Relaxed structures: P63/mmc WS2(0001) on P4mm BaTiO3(100)

9 cells of WS2(0001) on 5 of BaTiO3(100), with [1-100] along [011]; the film is strained by +3.4% and −0.8% in the plane and −0.1% along its normal. The learned potential PET-MAD placed the film on the substrate, for up to three pairs of terminations. DFT then relaxed up to 6 Å on each side of the interface, with the rest of the substrate held and the rest of the film rigid, and the same atoms of each slab alone.

The interface (25 Ba, 75 O, 72 S, 25 Ti and 36 W atoms), relaxed in r2SCAN+rVV10:
233
Lattice="3.9762 4.0379 0 -11.9285 8.0758 0 0 0 56" pbc="T T F"
O 0.096 1.929 6.689
O -1.941 3.887 6.711
O 2.035 3.887 6.711
O -7.856 5.967 6.689
O -3.88 5.967 6.689
O 0.096 5.967 6.689
O -9.893 7.925 6.711
O -5.917 7.925 6.711
O -1.941 7.925 6.711
O -7.856 10.005 6.689
Ti -2.064 2.096 6.821
Ti 1.912 2.096 6.821
Ti -6.04 6.134 6.821
Ti -2.064 6.134 6.821
Ti -6.04 10.172 6.821
Ba -3.995 4.047 8.621
Ba -0.019 4.047 8.621
Ba 3.957 4.047 8.621
Ba -7.971 8.085 8.621
Ba -3.995 8.085 8.621
O -1.965 1.966 8.701
O -5.942 6.004 8.701
O -1.965 6.004 8.701
O -9.918 10.042 8.701
O -5.942 10.042 8.701
O 0.048 1.962 10.689
Ti -2.057 2.101 10.706
Ti 1.919 2.101 10.706
O -1.969 3.935 10.691
O 2.007 3.935 10.691
O -7.904 6 10.689
O -3.928 6 10.689
O 0.048 6 10.689
Ti -6.033 6.139 10.706
Ti -2.057 6.139 10.706
O -9.921 7.973 10.691
O -5.945 7.973 10.691
O -1.969 7.973 10.691
O -7.904 10.038 10.689
Ti -6.033 10.177 10.706
Ba 0 0.013 12.674
O -1.988 1.974 12.674
Ba -3.976 4.051 12.674
Ba 0 4.051 12.674
O -5.964 6.012 12.674
O -1.988 6.012 12.674
Ba -7.952 8.088 12.674
Ba -3.976 8.088 12.674
O -9.94 10.05 12.674
O -5.964 10.05 12.674
O 0 1.974 14.662
Ti -1.988 2.087 14.662
Ti 1.988 2.087 14.662
O -1.988 3.953 14.662
O 1.988 3.953 14.662
O -7.952 6.012 14.662
O -3.976 6.012 14.662
O 0 6.012 14.662
Ti -5.964 6.125 14.662
Ti -1.988 6.125 14.662
O -9.94 7.991 14.662
O -5.964 7.991 14.662
O -1.988 7.991 14.662
O -7.952 10.05 14.662
Ti -5.964 10.163 14.662
Ba 0 0.013 16.651
O -1.988 1.974 16.651
Ba -3.976 4.051 16.651
Ba 0 4.051 16.651
O -5.964 6.012 16.651
O -1.988 6.012 16.651
Ba -7.952 8.088 16.651
Ba -3.976 8.088 16.651
O -9.94 10.05 16.651
O -5.964 10.05 16.651
O 0 1.974 18.639
Ti -1.988 2.087 18.639
Ti 1.988 2.087 18.639
O -1.988 3.953 18.639
O 1.988 3.953 18.639
O -7.952 6.012 18.639
O -3.976 6.012 18.639
O 0 6.012 18.639
Ti -5.964 6.125 18.639
Ti -1.988 6.125 18.639
O -9.94 7.991 18.639
O -5.964 7.991 18.639
O -1.988 7.991 18.639
O -7.952 10.05 18.639
Ti -5.964 10.163 18.639
Ba 0 0.009 20.606
O -1.989 1.974 20.602
Ba -3.976 4.048 20.606
Ba 0 4.048 20.606
O -5.966 6.011 20.601
O -1.99 6.011 20.601
Ba -7.951 8.086 20.606
Ba -3.976 8.086 20.606
O -9.943 10.048 20.602
O -5.965 10.05 20.602
O -0.005 1.979 22.634
O -1.992 3.97 22.64
O 1.985 3.969 22.636
O -7.958 6.016 22.634
O -3.981 6.018 22.631
O -0.005 6.016 22.631
O -9.943 8.008 22.642
O -5.968 8.007 22.636
O -1.99 8.008 22.64
O -7.957 10.055 22.629
Ti -1.983 2.073 22.664
Ti 1.992 2.071 22.663
Ti -5.96 6.109 22.664
Ti -1.983 6.11 22.664
Ti -5.958 10.149 22.664
Ba -0.007 0.007 24.522
O -1.994 1.969 24.546
Ba -3.977 4.052 24.522
Ba 0.004 4.055 24.52
O -5.965 6.013 24.547
O -1.991 6.008 24.546
Ba -7.947 8.097 24.521
Ba -3.98 8.086 24.521
O -5.972 10.042 24.545
O -9.939 10.052 24.547
S 0.862 1.11 27.692
S -1.358 3.351 27.689
S 1.743 4.249 27.685
S -6.647 4.697 27.691
S -3.557 5.596 27.688
S -0.464 6.483 27.686
S -8.863 6.933 27.69
S -5.773 7.839 27.685
S -7.974 10.077 27.683
W -2.663 2.007 29.237
W 0.427 2.907 29.236
W 3.521 3.8 29.235
W -4.871 4.249 29.236
W -1.781 5.15 29.237
W -7.082 6.494 29.236
W -3.992 7.392 29.236
W -9.29 8.737 29.236
W -6.199 9.635 29.237
S 0.858 1.106 30.783
S -1.351 3.35 30.785
S 1.743 4.245 30.783
S -6.651 4.694 30.783
S -3.561 5.594 30.784
S -0.466 6.489 30.785
S -8.861 6.939 30.785
S -5.769 7.836 30.784
S -7.978 10.079 30.784
S -2.636 2.019 33.898
S 0.457 2.916 33.898
S 3.55 3.814 33.898
S -4.845 4.262 33.898
S -1.752 5.16 33.898
S -7.054 6.506 33.898
S -3.961 7.403 33.898
S -9.263 8.749 33.898
S -6.17 9.646 33.898
W 0.888 1.119 35.449
W -1.321 3.362 35.449
W 1.771 4.259 35.449
W -6.623 4.708 35.449
W -3.53 5.605 35.449
W -0.438 6.502 35.449
W -8.832 6.951 35.449
W -5.739 7.848 35.449
W -7.948 10.092 35.449
S -2.636 2.019 37.001
S 0.457 2.916 37.001
S 3.549 3.813 37.001
S -4.845 4.262 37.001
S -1.752 5.159 37.001
S -7.054 6.505 37.001
S -3.961 7.403 37.001
S -9.263 8.749 37.001
S -6.17 9.646 37.001
S 0.888 1.116 40.118
S -1.321 3.359 40.118
S 1.771 4.256 40.118
S -6.623 4.705 40.118
S -3.53 5.602 40.118
S -0.438 6.499 40.118
S -8.832 6.948 40.118
S -5.739 7.845 40.118
S -7.948 10.089 40.118
W -2.636 2.015 41.668
W 0.457 2.913 41.668
W 3.549 3.81 41.668
W -4.845 4.259 41.668
W -1.752 5.156 41.668
W -7.054 6.502 41.668
W -3.962 7.399 41.668
W -9.263 8.745 41.668
W -6.17 9.643 41.668
S 0.888 1.117 43.217
S -1.321 3.36 43.217
S 1.771 4.257 43.217
S -6.623 4.706 43.217
S -3.53 5.603 43.217
S -0.438 6.5 43.217
S -8.832 6.949 43.217
S -5.739 7.846 43.217
S -7.948 10.09 43.217
S -2.642 2.017 46.276
S 0.45 2.914 46.276
S 3.543 3.811 46.276
S -4.851 4.26 46.276
S -1.759 5.157 46.276
S -7.06 6.503 46.276
S -3.968 7.4 46.276
S -9.269 8.746 46.276
S -6.177 9.644 46.276
W 0.882 1.118 47.827
W -1.327 3.361 47.827
W 1.765 4.258 47.827
W -6.629 4.707 47.827
W -3.536 5.604 47.827
W -0.444 6.502 47.827
W -8.838 6.95 47.827
W -5.745 7.848 47.827
W -7.954 10.091 47.827
S -2.645 2.018 49.379
S 0.447 2.915 49.379
S 3.54 3.812 49.379
S -4.854 4.261 49.379
S -1.761 5.158 49.379
S -7.063 6.504 49.379
S -3.97 7.401 49.379
S -9.272 8.747 49.379
S -6.179 9.645 49.379

The strained slab of P63/mmc WS2(0001) alone (72 S and 36 W atoms), relaxed in r2SCAN+rVV10:
108
Lattice="3.9762 4.0379 0 -11.9285 8.0758 0 0 0 35.84" pbc="T T F"
S 0.854 1.099 7.1
S -1.355 3.342 7.101
S 1.738 4.239 7.1
S -6.657 4.688 7.1
S -3.564 5.585 7.1
S -0.471 6.483 7.101
S -8.865 6.931 7.1
S -5.773 7.829 7.1
S -7.982 10.072 7.1
W -2.673 1.999 8.651
W 0.42 2.896 8.651
W 3.512 3.793 8.651
W -4.882 4.242 8.651
W -1.789 5.139 8.651
W -7.091 6.485 8.651
W -3.998 7.383 8.651
W -9.3 8.729 8.651
W -6.207 9.626 8.651
S 0.851 1.099 10.201
S -1.358 3.342 10.201
S 1.734 4.24 10.201
S -6.66 4.688 10.201
S -3.568 5.586 10.201
S -0.474 6.483 10.201
S -8.869 6.932 10.201
S -5.776 7.829 10.201
S -7.985 10.072 10.201
S -2.682 1.998 13.259
S 0.41 2.895 13.259
S 3.503 3.793 13.259
S -4.891 4.241 13.259
S -1.799 5.139 13.259
S -7.1 6.485 13.259
S -4.007 7.382 13.259
S -9.309 8.728 13.259
S -6.216 9.625 13.259
W 0.841 1.098 14.81
W -1.368 3.341 14.81
W 1.725 4.238 14.81
W -6.669 4.687 14.81
W -3.577 5.584 14.81
W -0.484 6.481 14.81
W -8.878 6.93 14.81
W -5.786 7.827 14.81
W -7.995 10.071 14.81
S -2.682 1.998 16.362
S 0.41 2.895 16.362
S 3.503 3.792 16.362
S -4.891 4.241 16.362
S -1.799 5.138 16.362
S -7.1 6.484 16.362
S -4.008 7.382 16.362
S -9.309 8.728 16.362
S -6.217 9.625 16.362
S 0.841 1.095 19.479
S -1.368 3.338 19.479
S 1.725 4.235 19.479
S -6.669 4.684 19.479
S -3.577 5.581 19.479
S -0.484 6.479 19.479
S -8.878 6.927 19.479
S -5.786 7.824 19.479
S -7.995 10.068 19.479
W -2.683 1.994 21.029
W 0.41 2.892 21.029
W 3.502 3.789 21.029
W -4.892 4.238 21.029
W -1.799 5.135 21.029
W -7.101 6.481 21.029
W -4.008 7.378 21.029
W -9.309 8.724 21.029
W -6.217 9.622 21.029
S 0.841 1.096 22.578
S -1.368 3.339 22.578
S 1.725 4.236 22.578
S -6.669 4.685 22.578
S -3.577 5.582 22.578
S -0.484 6.479 22.578
S -8.878 6.928 22.578
S -5.786 7.825 22.578
S -7.995 10.069 22.578
S -2.689 1.996 25.638
S 0.404 2.893 25.638
S 3.496 3.79 25.638
S -4.898 4.239 25.638
S -1.805 5.136 25.638
S -7.107 6.482 25.638
S -4.014 7.379 25.638
S -9.316 8.726 25.638
S -6.223 9.623 25.638
W 0.835 1.097 27.188
W -1.374 3.34 27.188
W 1.719 4.237 27.188
W -6.675 4.686 27.188
W -3.583 5.583 27.188
W -0.49 6.481 27.188
W -8.884 6.929 27.188
W -5.792 7.827 27.188
W -8.001 10.07 27.188
S -2.692 1.996 28.74
S 0.401 2.894 28.74
S 3.494 3.791 28.74
S -4.901 4.24 28.74
S -1.808 5.137 28.74
S -7.11 6.483 28.74
S -4.017 7.38 28.74
S -9.319 8.726 28.74
S -6.226 9.624 28.74
